Relaxed structures: Au(001) on WO3(001) (monoclinic tungsten trioxide structure)

The metal film is strained to fit the substrate, and the learned potential PET-MAD placed it. DFT then relaxed the substrate's upper half and the film's two nearest planes, with the rest of the film rigid.

The substrate's slab alone (96 O and 32 W atoms), relaxed in r2SCAN+rVV10:
128
Lattice="7.2767 7.4324 0 -7.2767 7.4324 0 0 0 35.3135" pbc="T T F"
O 2.495 3.862 5.516
O -1.732 7.724 5.5
O 5.544 7.724 5.5
O 2.495 11.294 5.516
O 0.349 3.53 7.195
W 2.249 3.606 7.164
O -6.833 7.631 7.166
W -1.467 7.596 7.158
O 0.443 7.631 7.166
W 5.81 7.596 7.158
O 0.349 10.962 7.195
W 2.249 11.039 7.164
O -1.263 5.604 7.262
O -4.841 9.203 7.266
O 2.436 9.203 7.266
O -1.263 13.036 7.262
O -1.581 1.956 7.661
O -5.284 5.554 7.687
O 1.993 5.554 7.687
O -3.275 7.247 7.718
O 4.001 7.247 7.718
O -1.582 9.389 7.661
O -3.218 3.915 7.767
O -3.219 11.347 7.767
W -1.361 3.893 7.898
W -5.13 7.356 7.901
W 2.147 7.356 7.901
W -1.361 11.325 7.898
O 1.942 3.378 9.484
O -1.122 7.292 9.467
O 6.154 7.292 9.467
O 1.942 10.81 9.484
O -1.061 4.09 9.584
O -5.382 7.621 9.588
O 1.895 7.621 9.588
O -1.061 11.522 9.584
O -1.064 1.935 11.239
O -3.168 3.466 11.165
W 2.243 3.537 11.185
O -4.784 5.518 11.187
O 2.492 5.518 11.187
W -1.348 7.587 11.164
W 5.929 7.587 11.164
O -3.206 7.716 11.188
O 4.07 7.716 11.188
O -1.064 9.367 11.239
O -3.168 10.898 11.165
W 2.243 10.969 11.185
O -1.672 5.664 11.728
W -4.99 7.246 11.736
W 2.287 7.247 11.736
O -5.231 9.245 11.741
O 2.046 9.245 11.741
O -1.672 13.096 11.728
W -1.389 3.876 11.767
O 0.48 4.001 11.773
O -6.862 7.172 11.783
O 0.415 7.172 11.783
W -1.389 11.308 11.767
O 0.48 11.433 11.773
O -1.644 3.509 13.427
O -4.668 7.055 13.41
O 2.609 7.055 13.41
O -1.644 10.941 13.427
O 2.61 3.924 13.506
O -1.642 7.81 13.523
O 5.634 7.81 13.523
O 2.61 11.356 13.506
O 0.488 3.432 15.16
W 2.36 3.556 15.167
O -1.079 5.62 15.189
W -1.319 7.62 15.197
W 5.958 7.62 15.197
O -6.724 7.692 15.15
O 0.552 7.692 15.15
O -4.637 9.2 15.204
O 2.639 9.2 15.204
O 0.488 10.864 15.16
W 2.36 10.988 15.167
O -1.079 13.052 15.189
O -1.524 1.914 15.747
W -1.272 3.897 15.747
O -5.244 5.497 15.695
O 2.032 5.497 15.695
O -3.103 7.148 15.744
O 4.174 7.148 15.744
O -1.524 9.347 15.747
W -1.272 11.329 15.747
O -3.14 3.966 15.768
W -4.961 7.276 15.769
W 2.316 7.276 15.769
O -3.14 11.398 15.768
O 2.029 3.342 17.349
O -0.926 7.241 17.345
O 6.35 7.241 17.345
O 2.029 10.774 17.349
O -0.972 4.06 17.448
O -0.972 11.492 17.448
O -5.185 7.573 17.466
O 2.091 7.573 17.466
W 2.331 3.537 19.035
W -1.175 7.514 19.031
W 6.101 7.514 19.031
W 2.331 10.969 19.035
O -1.021 1.882 19.237
O -3.087 3.521 19.162
O -3.031 7.621 19.218
O 4.246 7.621 19.218
O -1.021 9.314 19.237
O -3.087 10.953 19.162
O -4.724 5.477 19.276
O 2.552 5.477 19.276
O 0.621 3.906 19.738
O -1.466 5.665 19.672
O -5.043 9.262 19.67
O 2.234 9.262 19.67
O 0.621 11.338 19.738
O -1.466 13.097 19.672
W -1.279 3.833 19.767
O -6.749 7.236 19.767
O 0.527 7.236 19.767
W -4.838 7.266 19.776
W 2.439 7.266 19.776
W -1.279 11.265 19.767
O -1.527 3.564 21.413
O -4.573 7.142 21.435
O 2.704 7.142 21.435
O -1.527 10.996 21.413

The strained film alone (52 Au atoms), relaxed in r2SCAN+rVV10:
52
Lattice="7.2767 7.4324 0 -7.2767 7.4324 0 0 0 35.3135" pbc="T T F"
Au -1.186 2.854 23.564
Au 1.612 3.425 23.564
Au -4.545 5.141 23.564
Au -1.746 5.712 23.564
Au 1.053 6.284 23.564
Au 3.851 6.856 23.564
Au 6.65 7.428 23.564
Au -5.105 7.999 23.564
Au -2.306 8.571 23.564
Au 0.493 9.143 23.564
Au 3.292 9.714 23.564
Au -2.866 11.43 23.564
Au -0.067 12.001 23.564
Au 0.495 1.712 25.605
Au -2.864 3.999 25.605
Au -0.065 4.571 25.605
Au 2.734 5.143 25.605
Au 5.532 5.715 25.605
Au -3.423 6.858 25.605
Au -0.625 7.43 25.605
Au 2.174 8.001 25.605
Au 4.973 8.573 25.605
Au -3.983 9.717 25.605
Au -1.184 10.288 25.605
Au 1.614 10.86 25.605
Au 1.054 13.719 25.605
Au -1.179 2.862 27.676
Au 1.62 3.434 27.676
Au -4.537 5.149 27.676
Au -1.739 5.721 27.676
Au 1.06 6.292 27.676
Au 3.859 6.864 27.676
Au 6.658 7.436 27.676
Au -5.097 8.007 27.676
Au -2.299 8.579 27.676
Au 0.5 9.151 27.676
Au 3.299 9.723 27.676
Au -2.858 11.438 27.676
Au -0.06 12.009 27.676
Au 0.5 1.718 29.726
Au -2.858 4.005 29.726
Au -0.059 4.577 29.726
Au 2.739 5.149 29.726
Au 5.538 5.721 29.726
Au -3.418 6.864 29.726
Au -0.619 7.436 29.726
Au 2.18 8.007 29.726
Au 4.978 8.579 29.726
Au -3.978 9.723 29.726
Au -1.179 10.294 29.726
Au 1.62 10.866 29.726
Au 1.06 13.725 29.726
